Relaxed point defects in In5Te3P3 (Pc)

Each is one defect in a periodic cell, named by the atoms that it adds and removes. Nearby atoms may have rearranged, and its site needn't be the most stable one. Unless it was free, the lattice is the bulk crystal's, which may come from another functional.

One P vacancy (In30P17Te18, charge -3), relaxed in r2SCAN+rVV10:
65
Lattice="9.801 0 -6.9226 0 12.8326 0 2.4798 0 13.8863" pbc="T T T"
In 9.816 9.555 -6.791
Te 8.738 3.082 -6.168
P 8.597 7.438 -6.004
Te 8.608 11.779 -5.697
In 4.968 5.397 -3.495
In 8.603 7.344 -3.43
In 4.981 1.229 -3.327
In 8.545 3.362 -3.332
P 7.314 5.392 -2.452
Te 7.532 0.967 -2.431
Te 7.429 9.669 -2.357
In 10.986 3.431 -0.065
In 0.163 5.519 -0.05
In 4.251 7.509 -0.08
In 3.629 3.343 -0.031
In 10.944 7.451 0.02
In 10.971 11.484 0.125
In 3.685 11.611 0.159
In 6.911 5.657 0.288
In 6.732 9.218 0.556
Te 6.262 2.827 0.734
Te 2.093 1.085 0.785
Te 9.576 1.089 0.76
P 2.592 5.521 0.815
P 2.491 9.434 0.798
P 9.555 9.461 0.847
P 9.658 5.394 0.858
Te 6.254 11.953 0.943
In 6.513 7.372 2.901
In 2.553 5.406 3.401
In 9.881 5.394 3.425
In 2.45 9.459 3.352
In 9.808 9.462 3.379
In 6.072 3.286 3.509
In 2.496 1.214 3.591
In 9.868 1.247 3.564
P 5.019 5.525 4.165
Te 5.092 9.708 4.207
Te 0.951 11.722 4.227
Te 8.32 11.767 4.21
P 8.563 3.339 4.285
P 1.245 3.357 4.29
P 1.237 7.42 4.34
P 8.677 7.432 4.404
Te 5.004 0.997 4.623
In 4.997 5.515 6.74
In 8.567 3.385 6.833
In 8.679 7.477 6.953
In 4.864 9.533 6.984
In 8.644 11.605 7.009
Te 7.124 1.098 7.735
Te 3.871 3.063 7.658
P 3.622 7.423 7.733
P 7.372 5.427 7.791
P 7.342 9.521 7.775
Te 3.711 11.813 8.014
In 3.77 7.386 10.294
In 7.379 9.48 10.332
In 3.725 3.318 10.476
P 6.138 7.437 11.22
Te 2.644 9.832 11.191
Te 5.897 11.768 11.179
P 6.167 3.331 11.276
P 2.497 5.409 11.263
Te 2.6 0.998 11.455

One P vacancy (In30P17Te18, charge +1), relaxed in r2SCAN+rVV10:
65
Lattice="9.801 0 -6.9226 0 12.8326 0 2.4798 0 13.8863" pbc="T T T"
In 9.735 9.584 -6.852
Te 8.723 2.984 -6.085
Te 8.623 11.785 -5.635
In 8.628 7.372 -3.567
In 4.967 5.364 -3.482
In 4.974 1.225 -3.389
In 8.507 3.324 -3.257
Te 7.512 9.776 -2.613
P 7.333 5.476 -2.498
Te 7.459 0.954 -2.337
In 3.3 7.473 -0.181
In 3.674 3.326 -0.11
In 10.91 3.375 -0.059
In 7.295 6.019 0.102
In 7.277 9.043 0.14
In 3.814 11.615 0.055
In 11.012 11.61 0.124
Te 6.341 3.378 0.723
Te 2.249 1.058 0.777
Te 9.465 1.086 0.789
P 9.766 9.47 0.842
P 2.42 9.577 0.847
P 2.44 5.36 0.864
P 9.764 5.466 0.872
Te 6.341 11.495 1.054
In 9.878 5.353 3.433
In 2.404 9.472 3.41
In 9.793 9.506 3.382
In 6.166 3.236 3.529
In 2.467 5.374 3.467
In 2.521 1.228 3.598
In 9.904 1.222 3.571
In 6.25 7.362 3.575
Te 5.089 9.835 4.168
Te 0.966 11.756 4.236
Te 8.334 11.766 4.246
P 1.205 3.319 4.313
P 8.609 3.316 4.321
P 4.911 5.343 4.293
P 1.224 7.425 4.335
P 8.67 7.427 4.356
Te 5.071 0.926 4.488
In 8.573 3.326 6.871
In 5.001 5.437 6.881
In 1.296 7.461 6.933
In 8.625 7.472 6.951
In 4.902 9.561 7.01
In 8.66 11.641 7.039
Te 7.064 1.083 7.701
Te 3.791 3.01 7.662
P 7.398 5.393 7.814
P 3.718 7.437 7.767
P 11.067 7.424 7.77
P 7.358 9.54 7.771
Te 3.767 11.872 7.967
In 3.734 7.401 10.321
In 7.363 9.55 10.321
In 3.698 3.264 10.474
P 6.154 3.321 11.232
P 2.494 5.388 11.238
P 6.167 7.453 11.217
Te 2.638 9.863 11.156
Te 5.856 11.781 11.157
Te 2.593 0.992 11.557
In 2.494 5.399 13.796

One P vacancy (In30P17Te18, charge -1), relaxed in r2SCAN+rVV10:
65
Lattice="9.801 0 -6.9226 0 12.8326 0 2.4798 0 13.8863" pbc="T T T"
In 9.721 9.598 -6.866
Te 8.754 3.184 -5.988
P 8.592 7.457 -6.034
Te 8.617 11.873 -5.787
In 8.609 7.409 -3.457
In 4.968 5.441 -3.406
In 4.982 1.236 -3.337
In 8.492 3.454 -3.148
Te 7.459 9.873 -2.713
P 3.71 3.348 -2.592
Te 7.514 1.005 -2.38
P 7.299 5.56 -2.256
In 4.04 7.758 -0.094
In 3.678 3.433 -0.031
In 0.218 5.558 -0.016
In 10.998 7.456 -0.004
In 6.726 9.207 -0.013
In 10.865 11.422 0.068
In 3.669 11.709 0.09
In 7.302 5.709 0.503
Te 9.549 1.046 0.782
Te 2.161 1.185 0.81
Te 6.323 3.026 0.792
P 2.675 5.618 0.848
P 9.438 9.363 0.766
P 2.393 9.585 0.765
P 9.864 5.364 0.946
Te 6.248 11.779 0.951
In 6.433 6.994 3.067
In 9.691 9.431 3.314
In 2.447 9.464 3.309
In 2.542 5.393 3.438
In 9.943 5.35 3.521
In 2.483 1.222 3.628
In 9.899 1.206 3.584
In 6.102 3.144 3.615
Te 5.182 9.516 3.969
Te 0.942 11.708 4.171
Te 8.286 11.761 4.174
P 8.598 3.3 4.337
P 1.225 3.361 4.33
P 4.952 5.305 4.333
P 1.243 7.436 4.324
P 8.648 7.373 4.388
Te 4.993 0.841 4.602
In 4.899 9.455 6.817
In 1.233 3.328 6.882
In 8.608 3.371 6.889
In 5.007 5.427 6.896
In 8.651 7.461 6.951
In 8.637 11.627 6.968
Te 7.119 1.103 7.734
Te 3.884 2.967 7.74
P 3.656 7.414 7.73
P 7.329 9.534 7.691
P 7.406 5.409 7.87
Te 3.661 11.694 7.861
In 7.302 9.54 10.237
In 3.741 7.43 10.297
In 3.731 3.29 10.543
Te 2.539 9.854 11.111
Te 5.829 11.809 11.132
P 6.123 7.504 11.219
P 2.554 5.42 11.309
Te 2.575 1.032 11.617

One P vacancy (In30P17Te18, charge -2, atomic moments summing to 0.6 μB), relaxed in r2SCAN+rVV10:
65
Lattice="9.801 0 -6.9226 0 12.8326 0 2.4798 0 13.8863" pbc="T T T"
In 9.722 9.588 -6.861
Te 8.761 3.114 -6.055
Te 8.631 11.876 -5.8
In 8.611 7.369 -3.512
In 4.966 5.437 -3.431
In 4.956 1.232 -3.328
In 8.496 3.396 -3.224
Te 7.466 9.822 -2.741
P 3.692 3.351 -2.599
Te 7.478 0.988 -2.359
P 7.32 5.502 -2.37
In 6.82 8.944 -0.063
In 11.001 3.328 -0.029
In 3.696 3.46 -0.038
In 0.186 5.525 -0.033
In 4.028 7.712 -0.001
In 10.927 11.47 0.114
In 3.726 11.64 0.118
In 7.38 5.992 0.37
Te 9.512 1.052 0.799
Te 2.258 1.161 0.807
Te 6.361 3.277 0.772
P 9.534 9.398 0.762
P 2.369 9.575 0.802
P 9.883 5.388 0.943
P 2.602 5.58 0.868
Te 6.317 11.54 0.938
In 6.308 7.108 3.015
In 9.7 9.408 3.312
In 2.416 9.47 3.346
In 2.519 5.378 3.456
In 9.898 5.381 3.514
In 2.495 1.223 3.633
In 9.877 1.21 3.595
In 6.107 3.238 3.59
Te 5.122 9.614 4.063
Te 0.937 11.735 4.211
Te 8.301 11.744 4.208
P 1.211 3.338 4.336
P 8.592 3.313 4.344
P 1.226 7.426 4.334
P 4.924 5.357 4.352
P 8.578 7.39 4.375
Te 5.046 0.883 4.507
In 8.598 3.366 6.894
In 4.994 5.426 6.899
In 1.246 7.467 6.935
In 8.636 7.464 6.925
In 4.887 9.501 6.873
In 8.632 11.618 7.005
Te 7.108 1.097 7.741
Te 3.86 2.968 7.74
P 7.326 9.527 7.721
P 3.686 7.428 7.754
P 11.06 7.441 7.812
P 7.395 5.409 7.857
Te 3.709 11.769 7.919
In 3.751 7.415 10.312
In 7.298 9.491 10.267
In 3.709 3.29 10.545
Te 2.542 9.839 11.122
Te 5.847 11.78 11.168
P 2.52 5.416 11.297
P 6.11 7.471 11.264
Te 2.57 1.013 11.592

One P vacancy (In30P17Te18, charge -4, atomic moments summing to 0.6 μB), relaxed in r2SCAN+rVV10:
65
Lattice="9.801 0 -6.9226 0 12.8326 0 2.4798 0 13.8863" pbc="T T T"
In 9.816 9.55 -6.794
P 8.588 7.433 -6.034
Te 8.635 11.828 -5.783
In 4.96 5.413 -3.485
In 8.599 7.352 -3.46
In 8.538 3.365 -3.358
In 4.96 1.229 -3.318
P 7.32 5.399 -2.486
Te 7.461 9.741 -2.516
Te 7.515 0.982 -2.431
In 0.148 5.499 -0.052
In 3.653 3.358 -0.017
In 10.996 3.419 -0.039
In 10.972 7.452 0.025
In 4.287 7.483 0.067
In 11.061 11.519 0.145
In 6.972 5.795 0.241
In 3.719 11.583 0.185
In 6.884 9.157 0.404
Te 6.291 2.906 0.742
Te 2.135 1.08 0.782
Te 9.582 1.079 0.769
P 2.547 5.49 0.844
P 2.477 9.435 0.815
P 9.642 9.5 0.822
P 9.688 5.395 0.858
Te 6.293 11.895 0.919
In 6.336 7.367 2.799
In 2.533 5.377 3.426
In 9.85 5.424 3.426
In 9.78 9.436 3.361
In 2.434 9.463 3.363
In 6.057 3.316 3.514
In 2.494 1.218 3.591
In 9.85 1.252 3.577
P 4.972 5.512 4.228
Te 5.069 9.747 4.21
Te 0.95 11.741 4.25
Te 8.312 11.76 4.216
P 1.222 3.338 4.313
P 8.552 3.349 4.295
P 1.227 7.415 4.341
P 8.568 7.438 4.355
Te 5.007 1.004 4.604
In 8.553 3.385 6.845
In 4.978 5.464 6.781
In 8.671 7.47 6.904
In 4.876 9.518 6.977
In 8.634 11.593 7.018
Te 7.117 1.092 7.741
Te 3.872 3.01 7.706
Te 11.207 3.057 7.695
P 7.365 5.43 7.801
P 3.642 7.412 7.751
P 7.345 9.502 7.78
Te 3.792 11.819 8.041
In 3.794 7.382 10.312
In 7.361 9.451 10.342
In 3.7 3.31 10.511
Te 2.619 9.815 11.187
Te 5.897 11.755 11.208
P 6.154 3.337 11.287
P 2.475 5.416 11.265
P 6.138 7.43 11.299
Te 2.579 0.983 11.479

One Te vacancy (In30P18Te17, charge +2), relaxed in r2SCAN+rVV10:
65
Lattice="9.801 0 -6.9226 0 12.8326 0 2.4798 0 13.8863" pbc="T T T"
Te 8.732 2.993 -6.16
Te 8.647 11.831 -5.776
In 8.651 7.385 -3.54
In 4.996 1.307 -3.4
In 8.564 3.296 -3.36
Te 7.531 9.931 -2.741
P 7.344 5.417 -2.602
Te 7.476 0.957 -2.38
In 3.661 3.41 -0.09
In 3.687 7.474 -0.058
In 7.602 9.128 -0.09
In 10.967 3.344 -0.037
In 7.417 5.384 -0.043
In 3.236 11.677 -0.031
Te 9.488 1.058 0.808
Te 6.28 2.946 0.773
Te 2.136 1.194 0.855
P 2.451 5.434 0.877
P 9.809 5.416 0.895
P 6.093 7.397 0.892
P 2.402 9.497 0.877
P 9.87 9.535 0.907
In 2.402 9.509 3.448
In 2.487 5.377 3.464
In 9.852 5.363 3.478
In 6.203 7.37 3.472
In 9.758 9.487 3.47
In 9.898 1.219 3.6
In 6.131 3.267 3.584
In 2.535 1.241 3.683
Te 5.082 9.856 4.156
Te 8.285 11.77 4.194
P 1.214 3.337 4.336
P 8.592 3.313 4.324
P 4.906 5.378 4.333
P 1.23 7.439 4.35
Te 0.949 11.779 4.265
P 8.599 7.416 4.368
Te 5.087 0.901 4.499
In 8.563 3.343 6.87
In 4.978 5.428 6.895
In 1.309 7.444 6.933
In 8.609 7.461 6.944
In 12.193 9.543 7.024
In 4.913 9.588 7.007
In 8.629 11.652 7.015
In 1.317 11.665 7.061
Te 7.059 1.098 7.707
Te 3.823 2.988 7.701
P 7.378 5.399 7.817
P 11.037 7.416 7.8
P 3.724 7.456 7.773
P 7.363 9.541 7.766
Te 3.844 11.892 8.04
In 3.751 7.404 10.337
In 7.34 9.474 10.311
In 7.407 5.373 10.393
In 3.665 3.279 10.504
Te 5.91 11.798 11.123
Te 2.629 9.859 11.151
P 6.128 3.341 11.257
P 2.477 5.411 11.254
P 6.158 7.442 11.269
Te 2.599 0.974 11.542
In 2.539 5.435 13.812

One Te vacancy (In30P18Te17, charge -2), relaxed in r2SCAN+rVV10:
65
Lattice="9.801 0 -6.9226 0 12.8326 0 2.4798 0 13.8863" pbc="T T T"
Te 8.716 11.856 -5.941
In 8.591 7.39 -3.502
In 8.528 3.246 -3.368
In 4.887 1.146 -3.35
P 7.328 5.364 -2.622
P 3.675 7.426 -2.595
Te 7.47 9.759 -2.591
Te 7.45 0.894 -2.449
Te 3.49 11.739 -2.417
In 10.925 3.309 -0.059
In 3.571 3.356 -0.074
In 7.354 5.509 -0.047
In 3.717 7.547 0.023
In 0.086 9.524 0.108
In 7.105 10.148 0.415
In 4.421 11.89 0.605
Te 2.083 1.159 0.734
Te 6.254 2.977 0.717
Te 9.494 0.991 0.775
P 6.172 7.57 0.8
P 9.733 9.488 0.806
P 2.544 9.67 0.797
P 9.783 5.395 0.864
P 2.458 5.457 0.851
In 6.184 7.338 3.327
In 2.357 9.441 3.303
In 9.814 9.452 3.341
In 2.456 5.35 3.433
In 2.464 1.211 3.499
In 6.096 3.224 3.525
In 9.823 5.357 3.452
In 9.859 1.189 3.575
Te 5.024 9.77 4.19
Te 0.946 11.732 4.234
Te 8.294 11.715 4.195
P 1.186 3.3 4.315
P 8.558 3.291 4.309
P 4.9 5.356 4.281
P 1.208 7.396 4.326
P 8.577 7.421 4.336
Te 4.994 0.905 4.486
In 4.986 5.437 6.84
In 8.554 3.331 6.875
In 1.257 7.478 6.919
In 8.627 7.468 6.923
In 4.918 9.555 7.021
In 1.313 11.517 7.039
In 8.658 11.584 7.031
Te 7.088 1.053 7.707
Te 3.809 3.003 7.664
Te 11.21 2.999 7.695
P 7.37 5.395 7.801
P 3.709 7.417 7.759
P 11.049 7.438 7.803
P 7.359 9.512 7.819
Te 3.825 11.85 8.04
In 3.781 7.372 10.327
In 7.385 5.367 10.397
In 7.334 9.537 10.398
In 3.671 3.27 10.48
P 6.127 3.306 11.245
P 2.457 5.388 11.236
Te 2.641 9.801 11.165
Te 2.591 0.948 11.455
In 2.541 5.461 13.809

One Te vacancy (In30P18Te17, charge -1, atomic moments summing to 0.6 μB), relaxed in r2SCAN+rVV10:
65
Lattice="9.801 0 -6.9226 0 12.8326 0 2.4798 0 13.8863" pbc="T T T"
Te 8.754 2.989 -6.181
Te 8.712 11.887 -5.922
In 8.6 7.4 -3.515
In 8.534 3.266 -3.37
In 4.907 1.171 -3.349
Te 7.472 9.813 -2.653
P 7.33 5.387 -2.624
Te 7.455 0.921 -2.421
In 3.589 3.325 -0.073
In 10.939 3.332 -0.068
In 7.382 5.51 -0.056
In 3.688 7.482 0.017
In 11.008 7.521 0.003
In 0.064 9.569 0.086
In 7.067 9.974 0.261
In 4.423 11.601 0.394
Te 2.32 0.97 0.748
Te 6.272 3.013 0.733
Te 9.486 1.036 0.791
P 6.136 7.53 0.818
P 2.534 9.614 0.809
P 9.675 9.559 0.832
P 2.438 5.403 0.864
P 9.79 5.415 0.868
In 2.369 9.456 3.331
In 6.183 7.356 3.359
In 9.78 9.484 3.374
In 2.492 1.202 3.54
In 6.105 3.245 3.545
In 2.459 5.362 3.451
In 9.825 5.367 3.458
In 9.873 1.206 3.59
Te 5.033 9.795 4.191
Te 8.284 11.748 4.213
P 1.197 3.3 4.303
P 8.568 3.305 4.321
P 4.898 5.372 4.298
P 1.202 7.417 4.336
P 8.577 7.431 4.34
Te 0.947 11.738 4.25
Te 5.032 0.907 4.489
In 8.563 3.319 6.881
In 4.972 5.453 6.859
In 8.628 7.47 6.929
In 4.901 9.568 7.026
In 8.651 11.6 7.046
In 1.293 11.577 7.061
Te 7.071 1.06 7.719
Te 3.812 3.005 7.666
P 7.377 5.395 7.804
P 3.673 7.445 7.76
P 11.058 7.464 7.795
P 7.349 9.515 7.802
Te 3.814 11.864 8.058
In 3.762 7.383 10.327
In 7.382 5.365 10.398
In 7.318 9.508 10.366
In 3.665 3.271 10.484
Te 2.63 9.823 11.149
P 2.456 5.396 11.239
P 6.124 3.306 11.25
P 6.142 7.42 11.293
Te 5.955 11.729 11.42
Te 2.593 0.966 11.504
In 2.524 5.463 13.807

One In vacancy (In29P18Te18, charge -3), loosely relaxed in r2SCAN+rVV10:
65
Lattice="9.801 0 -6.9226 0 12.8326 0 2.4798 0 13.8863" pbc="T T T"
In 9.776 9.541 -6.815
Te 8.726 11.895 -5.887
In 8.634 7.365 -3.517
In 8.573 3.295 -3.361
In 4.883 1.386 -3.25
Te 7.499 9.817 -2.712
P 7.333 5.399 -2.603
P 3.677 7.422 -2.587
Te 7.469 0.953 -2.466
P 3.672 3.381 -2.268
In 10.984 3.354 -0.078
In 7.368 5.346 -0.016
In 0.201 5.478 -0.018
In 3.643 7.327 0.032
In 7.303 9.544 0.111
In 3.642 11.661 0.164
Te 2.35 1.195 0.699
Te 6.029 3.08 0.693
P 2.59 5.144 0.748
Te 9.459 1.1 0.756
P 6.127 7.416 0.833
P 2.441 9.472 0.834
P 9.807 5.419 0.876
P 9.784 9.528 0.852
Te 6.221 11.856 1.079
In 2.482 5.368 3.289
In 2.545 1.248 3.427
In 6.123 3.259 3.419
In 6.183 7.348 3.389
In 2.383 9.487 3.381
In 9.756 9.5 3.412
In 9.863 5.361 3.466
In 9.897 1.259 3.557
Te 5.057 9.811 4.221
Te 0.972 11.781 4.228
P 1.24 3.328 4.294
P 8.562 3.327 4.318
P 4.897 5.368 4.294
P 1.243 7.41 4.328
Te 8.317 11.785 4.271
P 8.586 7.425 4.35
Te 5.003 1.035 4.624
In 4.974 5.425 6.841
In 8.57 3.353 6.873
In 1.26 7.468 6.914
In 8.616 7.453 6.945
In 4.881 9.543 7.029
In 1.264 11.656 7.033
In 8.655 11.632 7.096
Te 11.22 3.041 7.708
Te 7.106 1.099 7.777
Te 3.82 3.023 7.755
P 7.358 5.398 7.827
P 3.689 7.417 7.787
P 11.043 7.418 7.804
P 7.347 9.52 7.8
Te 3.786 11.843 8.056
In 7.341 5.273 10.445
In 3.765 7.36 10.36
In 7.307 9.49 10.367
In 3.829 3.311 10.594
Te 2.616 9.813 11.172
Te 5.903 11.774 11.211
P 2.469 5.393 11.285
Te 2.595 0.992 11.486

One In vacancy (In29P18Te18, charge -2, atomic moments summing to 0.6 μB), loosely relaxed in r2SCAN+rVV10:
65
Lattice="9.801 0 -6.9226 0 12.8326 0 2.4798 0 13.8863" pbc="T T T"
In 9.775 9.539 -6.813
Te 8.763 11.912 -5.866
In 8.633 7.363 -3.513
In 8.564 3.291 -3.365
In 4.875 1.376 -3.279
Te 7.505 9.819 -2.716
P 7.325 5.394 -2.614
P 3.674 7.424 -2.596
Te 7.454 0.96 -2.441
P 3.68 3.376 -2.288
In 10.989 3.367 -0.071
In 7.314 5.34 -0.035
In 0.192 5.48 -0.027
In 3.634 7.344 0.02
In 7.306 9.529 0.102
In 3.659 11.641 0.145
In 11.056 11.646 0.115
Te 2.477 1.273 0.717
Te 6.005 2.976 0.677
P 2.587 5.158 0.747
Te 9.475 1.119 0.796
P 6.109 7.413 0.839
P 2.436 9.485 0.845
P 9.761 5.403 0.873
P 9.78 9.521 0.852
Te 6.232 11.851 1.068
In 2.481 5.373 3.288
In 6.119 3.239 3.441
In 6.183 7.353 3.398
In 2.385 9.486 3.395
In 9.764 9.489 3.412
In 2.513 1.244 3.491
In 9.858 5.366 3.463
In 9.915 1.255 3.591
Te 5.058 9.82 4.22
Te 0.95 11.778 4.23
P 1.228 3.339 4.301
P 8.565 3.323 4.31
P 4.897 5.36 4.282
P 1.239 7.407 4.33
Te 8.331 11.782 4.268
P 8.585 7.425 4.355
Te 4.999 0.999 4.613
In 4.971 5.427 6.834
In 8.564 3.364 6.867
In 1.246 7.454 6.913
In 8.616 7.464 6.947
In 4.886 9.562 7.032
In 8.683 11.655 7.085
Te 11.221 3.039 7.704
Te 7.11 1.101 7.757
Te 3.825 3.023 7.758
P 7.355 5.407 7.818
P 3.686 7.422 7.775
P 11.044 7.418 7.808
P 7.365 9.543 7.798
Te 3.776 11.862 8.058
In 7.337 5.281 10.43
In 3.762 7.361 10.35
In 7.314 9.489 10.362
In 3.822 3.308 10.597
Te 2.617 9.816 11.177
Te 5.895 11.772 11.201
P 2.467 5.391 11.278
Te 2.625 0.975 11.5

One interstitial P atom (In30P19Te18, charge +1), loosely relaxed in r2SCAN+rVV10:
67
Lattice="9.801 0 -6.9226 0 12.8326 0 2.4798 0 13.8863" pbc="T T T"
In 9.796 9.585 -6.866
Te 8.696 11.895 -5.879
In 4.936 5.389 -3.482
In 8.637 7.412 -3.541
In 8.58 3.281 -3.359
In 4.99 1.233 -3.341
Te 7.501 9.856 -2.727
P 7.363 5.408 -2.639
P 3.674 7.432 -2.588
Te 7.514 0.955 -2.374
In 3.661 3.36 -0.06
In 10.975 3.363 -0.065
In 7.417 5.465 -0.078
In 0.07 5.476 -0.041
In 3.708 7.479 -0.01
In 7.312 9.559 0.075
In 11.016 11.547 0.05
In 3.745 11.632 0.093
Te 2.176 1.097 0.742
Te 6.316 3.009 0.745
Te 9.464 1.122 0.757
P 6.127 7.438 0.85
P 2.445 9.538 0.826
P 9.778 9.481 0.847
P 2.47 5.418 0.87
P 9.801 5.413 0.877
Te 6.249 11.858 1.119
In 2.485 5.401 3.448
In 6.21 7.409 3.411
In 2.414 9.507 3.376
In 9.798 9.543 3.396
In 6.093 3.354 3.534
In 9.849 5.416 3.455
In 2.507 1.24 3.562
In 9.65 1.251 3.643
Te 0.924 11.778 4.167
P 1.234 3.341 4.306
P 4.897 5.443 4.337
P 1.229 7.455 4.323
P 8.606 7.474 4.341
Te 5.056 9.835 4.256
Te 8.238 11.734 4.286
P 8.538 3.409 4.358
Te 5.061 1.004 4.46
In 8.552 3.394 6.911
In 4.97 5.402 6.902
In 1.247 7.446 6.9
In 8.635 7.481 6.922
In 4.9 9.396 7.049
In 8.638 11.609 7.089
Te 3.985 11.968 7.634
Te 7.123 1.112 7.742
Te 3.819 2.962 7.731
Te 11.211 3.025 7.698
P 7.368 5.442 7.827
P 3.646 7.361 7.826
P 11.06 7.474 7.786
P 7.351 9.508 7.81
P 2.197 0.135 9.17
In 3.758 7.357 10.382
In 7.323 9.49 10.354
In 3.721 3.324 10.529
Te 2.662 9.833 11.117
Te 5.871 11.785 11.168
P 6.174 3.329 11.275
P 2.454 5.39 11.29
Te 2.529 0.966 11.578

One interstitial P atom (In30P19Te18, charge +3), loosely relaxed in r2SCAN+rVV10:
67
Lattice="9.801 0 -6.9226 0 12.8326 0 2.4798 0 13.8863" pbc="T T T"
In 9.771 9.666 -6.609
Te 8.648 11.998 -5.839
In 8.597 7.387 -3.533
In 4.952 1.197 -3.352
In 8.535 3.225 -3.382
Te 7.483 9.846 -2.73
P 7.344 5.364 -2.643
P 3.674 7.404 -2.584
Te 7.456 0.929 -2.35
In 3.61 3.354 -0.055
In 10.949 3.391 -0.086
In 7.364 5.431 -0.074
In 3.673 7.468 0
In 10.993 7.462 -0.046
In 10.905 11.647 0.005
In 7.289 9.566 0.07
In 3.732 11.656 0.129
Te 2.135 1.094 0.751
Te 9.492 1.132 0.814
Te 6.262 2.971 0.758
P 6.104 7.441 0.833
P 9.769 9.52 0.841
P 2.432 5.416 0.869
P 9.761 5.423 0.868
P 2.447 9.55 0.855
Te 6.247 11.866 1.13
In 2.432 5.374 3.447
In 9.803 5.368 3.433
In 6.137 7.375 3.388
In 9.618 9.443 3.381
In 2.403 9.503 3.409
In 2.477 1.239 3.557
In 9.693 1.235 3.626
In 6.064 3.26 3.56
Te 5.059 9.873 4.24
Te 0.889 11.778 4.157
P 1.182 3.316 4.294
P 4.858 5.384 4.295
P 1.201 7.445 4.311
Te 8.257 11.737 4.302
P 8.522 3.352 4.353
P 8.526 7.391 4.356
Te 4.995 0.898 4.528
In 4.976 5.453 6.835
In 8.518 3.384 6.9
In 8.596 7.477 6.937
In 4.934 9.433 7.01
In 8.61 11.635 7.103
Te 3.813 2.996 7.638
Te 7.07 1.109 7.74
Te 11.184 3.031 7.652
P 7.338 5.433 7.829
P 3.624 7.413 7.753
P 11.031 7.486 7.768
P 7.342 9.529 7.824
Te 3.808 11.982 7.868
P 2.183 11.834 9.79
In 3.846 7.233 10.264
In 3.746 3.319 10.406
In 7.404 5.346 10.405
In 7.315 9.467 10.369
P 2.43 5.357 11.25
Te 2.532 9.687 11.215
Te 5.856 11.737 11.202
P 6.138 3.29 11.276
Te 2.562 0.845 11.506
In 2.532 5.487 13.822

One interstitial P atom (In30P19Te18, charge -1), relaxed in r2SCAN+rVV10:
67
Lattice="9.801 0 -6.9226 0 12.8326 0 2.4798 0 13.8863" pbc="T T T"
In 9.769 9.566 -6.779
Te 8.701 3.054 -6.146
Te 8.753 11.898 -5.775
In 8.637 7.394 -3.527
In 8.532 3.341 -3.338
In 5.002 1.249 -3.214
Te 7.535 9.841 -2.736
P 7.304 5.453 -2.608
P 3.642 7.467 -2.56
Te 7.542 1.003 -2.299
In 7.354 5.522 -0.058
In 3.609 3.369 -0.011
In 10.982 3.523 0.03
In 3.663 7.517 0.029
In 7.369 9.479 0.046
In 3.71 11.702 0.211
Te 9.549 1.195 0.848
Te 6.265 3.139 0.826
Te 2.124 1.143 0.865
P 2.421 5.453 0.901
P 9.718 5.536 0.93
P 6.077 7.477 0.893
P 2.428 9.576 0.915
P 9.791 9.585 0.907
Te 6.367 11.862 0.854
In 2.458 5.42 3.493
In 9.811 5.386 3.513
In 6.17 7.4 3.455
In 2.397 9.542 3.467
In 9.786 9.495 3.458
Te 5.282 0.581 3.564
In 9.868 1.257 3.651
In 6.033 3.265 3.741
In 2.591 1.337 3.8
Te 5.069 9.864 4.26
Te 0.996 11.842 4.336
Te 8.359 11.753 4.344
P 8.534 3.332 4.398
P 1.159 3.416 4.383
P 4.868 5.449 4.387
P 1.213 7.479 4.385
P 8.57 7.452 4.395
Te 4.315 2.082 6.134
In 8.509 3.366 6.945
In 4.864 5.527 6.962
In 1.252 7.542 6.978
In 8.57 7.475 6.979
In 4.896 9.69 7.086
In 8.72 11.612 7.149
In 1.291 11.706 7.139
P 11.014 7.448 7.814
P 3.676 7.586 7.822
Te 7.168 1.05 7.868
P 7.294 5.424 7.855
P 7.352 9.554 7.852
P 3.493 3.656 7.96
Te 3.756 11.856 8.285
In 7.359 5.398 10.439
In 3.722 7.411 10.376
In 7.324 9.528 10.407
In 3.68 3.251 10.461
Te 2.631 9.858 11.236
P 6.119 3.336 11.311
P 2.459 5.392 11.267
Te 5.874 11.798 11.279
Te 2.581 0.996 11.576
In 2.52 5.483 13.814

One interstitial P atom (In30P19Te18, charge -3), loosely relaxed in r2SCAN+rVV10:
67
Lattice="9.801 0 -6.9226 0 12.8326 0 2.4798 0 13.8863" pbc="T T T"
Te 8.746 3.055 -6.07
Te 8.689 11.821 -5.748
In 8.624 7.408 -3.524
In 8.57 3.303 -3.256
Te 7.225 0.937 -2.793
Te 7.48 9.85 -2.68
P 7.309 5.433 -2.6
Te 9.307 0.919 -0.278
In 3.662 3.342 -0.033
In 7.402 5.504 -0.04
In 3.667 7.473 -0.03
In 7.331 9.586 0.126
In 3.725 11.675 0.105
In 10.742 3.234 0.419
In 11.062 11.761 0.714
Te 6.318 3.031 0.761
P 2.416 9.542 0.763
Te 2.209 1.115 0.948
P 2.434 5.412 0.851
P 9.78 5.565 0.878
P 6.08 7.465 0.857
P 9.778 9.516 0.878
Te 6.235 11.89 1.131
P 9.232 2.248 2.38
In 10.625 0.259 3.123
In 2.387 9.552 3.311
In 2.364 5.312 3.45
In 9.764 5.481 3.45
In 6.116 7.359 3.417
In 9.626 9.42 3.42
In 6.143 3.35 3.602
In 2.393 1.26 3.784
P 8.616 3.387 4.239
Te 5.065 9.813 4.19
P 4.805 5.397 4.319
P 1.232 7.466 4.272
Te 8.34 11.718 4.328
P 8.478 7.424 4.426
Te 5.023 1.007 4.452
Te 1.086 11.678 4.474
P 1.165 3.372 4.571
In 8.598 3.286 6.815
In 1.243 7.536 6.847
In 4.931 5.395 6.882
In 8.606 7.418 6.997
In 4.957 9.475 6.985
In 12.23 9.572 6.997
In 8.65 11.59 7.095
Te 6.981 1.052 7.535
Te 3.754 2.966 7.74
P 7.345 5.344 7.812
P 3.667 7.415 7.759
P 11.049 7.432 7.793
P 7.378 9.472 7.845
Te 4.035 11.849 7.87
In 7.158 1.319 10.333
In 3.736 7.393 10.323
In 7.371 5.385 10.392
In 7.284 9.562 10.392
In 3.58 3.285 10.535
Te 2.525 9.807 11.104
P 2.399 5.445 11.23
Te 5.747 11.789 11.197
P 6.041 3.397 11.289
P 6.128 7.451 11.274
Te 2.707 1.1 11.909
In 2.525 5.442 13.786
